Relaxed structures from a DFT study of NH2 adsorbed on Rh(111) precovered with 4.0 Cl per nm²

They can include metastable forms and reference structures, such as a clean host or a free molecule. Learned potentials proposed many of the starting structures, and made any amorphous part.

A slab (Cl4H2NRh64), relaxed in rev-vdW-DF2 with the first 32 atoms held:
71
Lattice="10.7803 0 0 -5.3901 9.336 0 0 0 22.5" pbc="T T F"
Rh 0 1.556 6
Rh 2.695 1.556 6
Rh 5.39 1.556 6
Rh 8.085 1.556 6
Rh -1.347 3.89 6
Rh 1.347 3.89 6
Rh 4.043 3.89 6
Rh 6.738 3.89 6
Rh -2.695 6.224 6
Rh 0 6.224 6
Rh 2.695 6.224 6
Rh 5.39 6.224 6
Rh -4.043 8.558 6
Rh -1.348 8.558 6
Rh 1.348 8.558 6
Rh 4.043 8.558 6
Rh 1.347 0.778 8.2
Rh 4.043 0.778 8.2
Rh 6.738 0.778 8.2
Rh 9.433 0.778 8.2
Rh 0 3.112 8.2
Rh 2.695 3.112 8.2
Rh 5.39 3.112 8.2
Rh 8.085 3.112 8.2
Rh -1.347 5.446 8.2
Rh 1.347 5.446 8.2
Rh 4.043 5.446 8.2
Rh 6.738 5.446 8.2
Rh -2.695 7.78 8.2
Rh 0 7.78 8.2
Rh 2.695 7.78 8.2
Rh 5.39 7.78 8.2
Rh 1.343 7.003 10.342
Rh 2.699 0.012 10.38
Rh 5.392 0 10.363
Rh 8.075 0.002 10.364
Rh 10.773 0.002 10.351
Rh 1.33 2.331 10.367
Rh 4.047 2.334 10.364
Rh 6.734 2.334 10.431
Rh 9.414 2.342 10.355
Rh -0.002 4.674 10.39
Rh 2.694 4.675 10.364
Rh 5.374 4.654 10.389
Rh 8.075 4.674 10.362
Rh -4.043 7.004 10.358
Rh -1.354 7.007 10.425
Rh 4.053 7.001 10.41
Rh -0.006 1.566 12.532
Rh 2.644 1.55 12.508
Rh -1.354 3.906 12.516
Rh 1.297 3.896 12.53
Rh 1.377 8.528 12.516
Rh 4.071 8.536 12.539
Rh -4.034 8.564 12.517
Rh 5.401 1.507 12.62
Rh 8.059 1.577 12.562
Rh 6.724 3.848 12.566
Rh 4.044 3.894 12.551
Rh -0.012 6.221 12.565
Rh 2.701 6.23 12.552
Rh 5.372 6.237 12.554
Rh -2.674 6.256 12.561
Rh -1.356 8.588 12.621
N 4.682 0.401 14.208
Cl 9.434 0.783 14.413
Cl 2.651 3.147 14.423
Cl 6.731 5.451 14.416
Cl 1.36 6.952 14.476
H 3.978 0.851 14.801
H -0.008 9.278 14.801

A slab (Cl4H2NRh64), relaxed in rev-vdW-DF2 with the first 32 atoms held:
71
Lattice="10.7803 0 0 -5.3901 9.336 0 0 0 22.5" pbc="T T F"
Rh 0 1.556 6
Rh 2.695 1.556 6
Rh 5.39 1.556 6
Rh 8.085 1.556 6
Rh -1.347 3.89 6
Rh 1.347 3.89 6
Rh 4.043 3.89 6
Rh 6.738 3.89 6
Rh -2.695 6.224 6
Rh 0 6.224 6
Rh 2.695 6.224 6
Rh 5.39 6.224 6
Rh -4.043 8.558 6
Rh -1.348 8.558 6
Rh 1.348 8.558 6
Rh 4.043 8.558 6
Rh 1.347 0.778 8.2
Rh 4.043 0.778 8.2
Rh 6.738 0.778 8.2
Rh 9.433 0.778 8.2
Rh 0 3.112 8.2
Rh 2.695 3.112 8.2
Rh 5.39 3.112 8.2
Rh 8.085 3.112 8.2
Rh -1.347 5.446 8.2
Rh 1.347 5.446 8.2
Rh 4.043 5.446 8.2
Rh 6.738 5.446 8.2
Rh -2.695 7.78 8.2
Rh 0 7.78 8.2
Rh 2.695 7.78 8.2
Rh 5.39 7.78 8.2
Rh -4.043 7.006 10.344
Rh -0.008 9.334 10.341
Rh 0.004 0.003 10.364
Rh 2.684 0.001 10.366
Rh 8.084 0 10.353
Rh -1.35 2.339 10.358
Rh 1.353 2.335 10.431
Rh 4.039 2.345 10.364
Rh 6.739 2.324 10.401
Rh -0.003 4.661 10.365
Rh 2.706 4.662 10.384
Rh 5.385 4.674 10.367
Rh 8.068 4.669 10.393
Rh -1.337 6.992 10.413
Rh 1.346 6.994 10.356
Rh 4.032 7.004 10.41
Rh 5.414 1.519 12.506
Rh -1.383 3.897 12.523
Rh 5.382 6.278 12.524
Rh -1.329 8.528 12.533
Rh 4.017 8.549 12.539
Rh -4.039 8.561 12.543
Rh 1.342 8.553 12.502
Rh 0.016 1.585 12.561
Rh 2.672 1.572 12.562
Rh 8.063 1.571 12.558
Rh 1.36 3.864 12.565
Rh 4.088 3.916 12.613
Rh 6.723 3.884 12.621
Rh -2.692 6.214 12.567
Rh -0.026 6.225 12.559
Rh 2.712 6.242 12.558
N 5.401 3.88 14.204
Cl 4.022 0.743 14.425
Cl 9.423 0.79 14.412
Cl 1.336 5.452 14.416
Cl -3.989 7.033 14.475
H 5.367 3.046 14.799
H 5.438 4.719 14.792

A slab (Cl4H2NRh64), relaxed in rev-vdW-DF2 with the first 32 atoms held:
71
Lattice="10.7803 0 0 -5.3901 9.336 0 0 0 22.5" pbc="T T F"
Rh 0 1.556 6
Rh 2.695 1.556 6
Rh 5.39 1.556 6
Rh 8.085 1.556 6
Rh -1.347 3.89 6
Rh 1.347 3.89 6
Rh 4.043 3.89 6
Rh 6.738 3.89 6
Rh -2.695 6.224 6
Rh 0 6.224 6
Rh 2.695 6.224 6
Rh 5.39 6.224 6
Rh -4.043 8.558 6
Rh -1.348 8.558 6
Rh 1.348 8.558 6
Rh 4.043 8.558 6
Rh 1.347 0.778 8.2
Rh 4.043 0.778 8.2
Rh 6.738 0.778 8.2
Rh 9.433 0.778 8.2
Rh 0 3.112 8.2
Rh 2.695 3.112 8.2
Rh 5.39 3.112 8.2
Rh 8.085 3.112 8.2
Rh -1.347 5.446 8.2
Rh 1.347 5.446 8.2
Rh 4.043 5.446 8.2
Rh 6.738 5.446 8.2
Rh -2.695 7.78 8.2
Rh 0 7.78 8.2
Rh 2.695 7.78 8.2
Rh 5.39 7.78 8.2
Rh 9.417 2.341 10.347
Rh 1.34 7.003 10.346
Rh 2.697 0.015 10.385
Rh 8.081 0.013 10.362
Rh 10.766 0.004 10.393
Rh 1.34 2.329 10.356
Rh 4.045 2.33 10.363
Rh 6.725 2.338 10.421
Rh -2.697 4.671 10.374
Rh -0.008 4.662 10.388
Rh 2.687 4.681 10.377
Rh 5.377 4.654 10.382
Rh -4.042 7.007 10.357
Rh -1.363 7.013 10.408
Rh 4.056 6.997 10.371
Rh 0.007 9.331 10.374
Rh 2.645 1.55 12.514
Rh 1.317 3.929 12.532
Rh 4.043 3.893 12.548
Rh -0.023 6.223 12.519
Rh 2.685 6.211 12.533
Rh 5.387 6.235 12.537
Rh 1.36 8.54 12.509
Rh -4.043 8.578 12.526
Rh 4.082 8.556 12.537
Rh -0.017 1.545 12.557
Rh 5.395 1.507 12.618
Rh 8.076 1.569 12.555
Rh -1.342 3.899 12.557
Rh 6.702 3.855 12.551
Rh -2.665 6.275 12.562
Rh -1.332 8.57 12.638
N 4.709 0.393 14.218
Cl 2.658 3.151 14.424
Cl 6.727 5.457 14.407
Cl 2.687 7.776 14.421
Cl -1.345 2.342 14.455
H 3.994 0.826 14.811
H 0.035 9.298 14.809

A slab (Cl4H2NRh64), relaxed in rev-vdW-DF2 with the first 32 atoms held:
71
Lattice="10.7803 0 0 -5.3901 9.336 0 0 0 22.5" pbc="T T F"
Rh 0 1.556 6
Rh 2.695 1.556 6
Rh 5.39 1.556 6
Rh 8.085 1.556 6
Rh -1.347 3.89 6
Rh 1.347 3.89 6
Rh 4.043 3.89 6
Rh 6.738 3.89 6
Rh -2.695 6.224 6
Rh 0 6.224 6
Rh 2.695 6.224 6
Rh 5.39 6.224 6
Rh -4.043 8.558 6
Rh -1.348 8.558 6
Rh 1.348 8.558 6
Rh 4.043 8.558 6
Rh 1.347 0.778 8.2
Rh 4.043 0.778 8.2
Rh 6.738 0.778 8.2
Rh 9.433 0.778 8.2
Rh 0 3.112 8.2
Rh 2.695 3.112 8.2
Rh 5.39 3.112 8.2
Rh 8.085 3.112 8.2
Rh -1.347 5.446 8.2
Rh 1.347 5.446 8.2
Rh 4.043 5.446 8.2
Rh 6.738 5.446 8.2
Rh -2.695 7.78 8.2
Rh 0 7.78 8.2
Rh 2.695 7.78 8.2
Rh 5.39 7.78 8.2
Rh 1.343 2.335 10.343
Rh -4.045 7.006 10.348
Rh 1.342 7 10.347
Rh 2.69 0.012 10.399
Rh 8.089 0.016 10.37
Rh 4.039 2.333 10.36
Rh 6.718 2.332 10.385
Rh 9.42 2.341 10.352
Rh -2.701 4.68 10.373
Rh -0.01 4.657 10.4
Rh 2.693 4.682 10.382
Rh 5.385 4.655 10.421
Rh -1.359 7.015 10.397
Rh 4.048 6.995 10.365
Rh 0.005 9.33 10.369
Rh 5.383 9.328 10.393
Rh 8.091 1.546 12.541
Rh -0.006 1.551 12.51
Rh 2.639 1.56 12.512
Rh 1.3 3.915 12.55
Rh 6.696 3.873 12.549
Rh -0.017 6.215 12.519
Rh 2.689 6.207 12.536
Rh 1.362 8.537 12.506
Rh 4.063 8.587 12.54
Rh 5.381 1.509 12.603
Rh -1.328 3.909 12.555
Rh 4.05 3.904 12.563
Rh 5.405 6.212 12.554
Rh -2.678 6.265 12.566
Rh -4.052 8.572 12.568
Rh -1.306 8.573 12.618
N 4.716 0.394 14.209
Cl 2.654 3.146 14.427
Cl 8.081 3.117 14.411
Cl 2.685 7.782 14.422
Cl 6.728 7.009 14.458
H 3.993 0.815 14.8
H 0.05 9.312 14.801
